Relaxed structures from a DFT study of these cases:
- Ti in place of one Ni atom 0.7 Å below the Si-terminated NiSi2(111) surface
- Ti in place of one Ni atom 3.8 Å below the Si-terminated NiSi2(111) surface

They can include metastable forms, forms that only their symmetry keeps from distorting, and reference structures, such as a clean host or a free molecule. Many lattices were held, and may come from another functional. Learned potentials proposed many of the starting structures, and made any amorphous part.

A slab (15 Ni, 32 Si and 1 Ti atoms), relaxed in rev-vdW-DF2 with the first 16 atoms held:
48
Lattice="7.6835 0 0 -3.8417 6.6541 0 0 0 24.5" pbc="T T F"
Si 0 2.218 5.5
Si 3.842 2.218 5.5
Si -1.921 5.545 5.5
Si 1.921 5.545 5.5
Ni 1.921 1.109 6.284
Ni 5.763 1.109 6.284
Ni 0 4.436 6.284
Ni 3.842 4.436 6.284
Si 0 0 7.068
Si 3.842 0 7.068
Si -1.921 3.327 7.068
Si 1.921 3.327 7.068
Si 1.921 1.109 8.637
Si 5.763 1.109 8.637
Si 0 4.436 8.637
Si 3.842 4.436 8.637
Ni 0 0 9.413
Ni 3.854 0.002 9.423
Ni 1.916 3.316 9.423
Ni 5.755 3.336 9.423
Si -0.015 2.217 10.227
Si 3.842 2.218 10.233
Si 1.929 5.532 10.227
Si -1.914 5.559 10.227
Si 1.896 3.311 11.791
Si -1.921 3.356 11.791
Si 0.026 6.64 11.791
Si -3.841 6.653 11.772
Ni -0.044 2.217 12.562
Ni 3.842 2.218 12.57
Ni 1.943 5.506 12.562
Ni -1.899 5.583 12.562
Si 5.73 1.051 13.346
Si 1.887 1.166 13.346
Si 3.909 4.436 13.346
Si 0 4.435 13.501
Si -0.264 2.182 14.933
Si 3.842 2.217 14.944
Si 2.085 5.332 14.934
Si -1.818 5.792 14.933
Ni 5.573 0.813 15.654
Ni 1.761 1.42 15.655
Ni 4.193 4.418 15.655
Ti 0.001 4.435 16.141
Si -3.841 6.653 16.411
Si 3.521 0.251 16.597
Si 5.706 2.922 16.597
Si 2.3 3.479 16.597

A slab (15 Ni, 32 Si and 1 Ti atoms), relaxed in rev-vdW-DF2 with the first 16 atoms held:
48
Lattice="7.6835 0 0 -3.8417 6.6541 0 0 0 24.5" pbc="T T F"
Si 0 2.218 5.5
Si 3.842 2.218 5.5
Si -1.921 5.545 5.5
Si 1.921 5.545 5.5
Ni 1.921 1.109 6.284
Ni 5.763 1.109 6.284
Ni 0 4.436 6.284
Ni 3.842 4.436 6.284
Si 0 0 7.068
Si 3.842 0 7.068
Si -1.921 3.327 7.068
Si 1.921 3.327 7.068
Si 1.921 1.109 8.637
Si 5.763 1.109 8.637
Si 0 4.436 8.637
Si 3.842 4.436 8.637
Ni 3.874 0.008 9.412
Ni 7.667 0.021 9.378
Ni 1.922 3.326 9.442
Ni 5.749 3.302 9.423
Si 1.982 5.539 10.246
Si -0.018 2.244 10.252
Si 3.813 2.188 10.291
Si -1.926 5.555 10.282
Si 0.081 0.166 11.733
Si 0.157 6.519 11.743
Si 1.929 3.3 11.817
Si 5.533 3.271 11.821
Ni -0.132 2.368 12.613
Ni 2.204 5.547 12.597
Ni 3.614 1.952 12.705
Ti -1.885 5.561 12.821
Si 0.281 4.505 13.304
Si 5.711 1.107 13.373
Si 3.82 4.243 13.587
Si 1.601 1.223 13.669
Si -0.283 2.367 15.042
Si 1.752 5.679 15.015
Si 3.525 2.326 15.136
Si -2.345 5.785 15.27
Ni -0.325 4.659 15.511
Ni 5.49 1.23 15.701
Ni 3.509 4.542 15.949
Ni 1.579 1.346 16.011
Si 3.579 0.149 16.477
Si 5.511 3.443 16.474
Si 1.517 3.568 16.56
Si 7.347 0.146 16.683

A slab (15 Ni, 32 Si and 1 Ti atoms), relaxed in rev-vdW-DF2 with the first 16 atoms held:
48
Lattice="7.6835 0 0 -3.8417 6.6541 0 0 0 24.5" pbc="T T F"
Si 0 2.218 5.5
Si 3.842 2.218 5.5
Si -1.921 5.545 5.5
Si 1.921 5.545 5.5
Ni 1.921 1.109 6.284
Ni 5.763 1.109 6.284
Ni 0 4.436 6.284
Ni 3.842 4.436 6.284
Si 0 0 7.068
Si 3.842 0 7.068
Si -1.921 3.327 7.068
Si 1.921 3.327 7.068
Si 1.921 1.109 8.637
Si 5.763 1.109 8.637
Si 0 4.436 8.637
Si 3.842 4.436 8.637
Ni -1.915 3.329 9.421
Ni 1.92 3.328 9.413
Ni 0.001 6.648 9.421
Ni -3.84 6.653 9.403
Si 3.855 2.21 10.213
Si -0.003 2.231 10.254
Si 1.908 5.541 10.254
Si -1.899 5.532 10.387
Si -3.813 6.638 11.668
Si 1.925 3.324 11.79
Si -1.9 3.44 11.812
Si -0.087 6.579 11.812
Ni 3.878 2.196 12.544
Ni -0.005 2.305 12.603
Ni 1.844 5.505 12.603
Si 2.053 1.119 13.303
Si 5.715 1.137 13.342
Si 3.9 4.316 13.303
Si -0.08 4.482 13.46
Ti -3.755 6.604 14.09
Si 3.922 2.172 14.988
Si 0.085 2.265 15.091
Si 1.922 5.448 15.09
Si -1.759 5.452 15.056
Ni 2.02 1.068 15.75
Ni 5.843 1.062 15.77
Ni 3.927 4.37 15.75
Ni 0.09 4.384 15.895
Si -1.875 3.256 16.493
Si 2.042 3.257 16.499
Si 0.085 6.649 16.492
Si -3.754 6.603 16.715
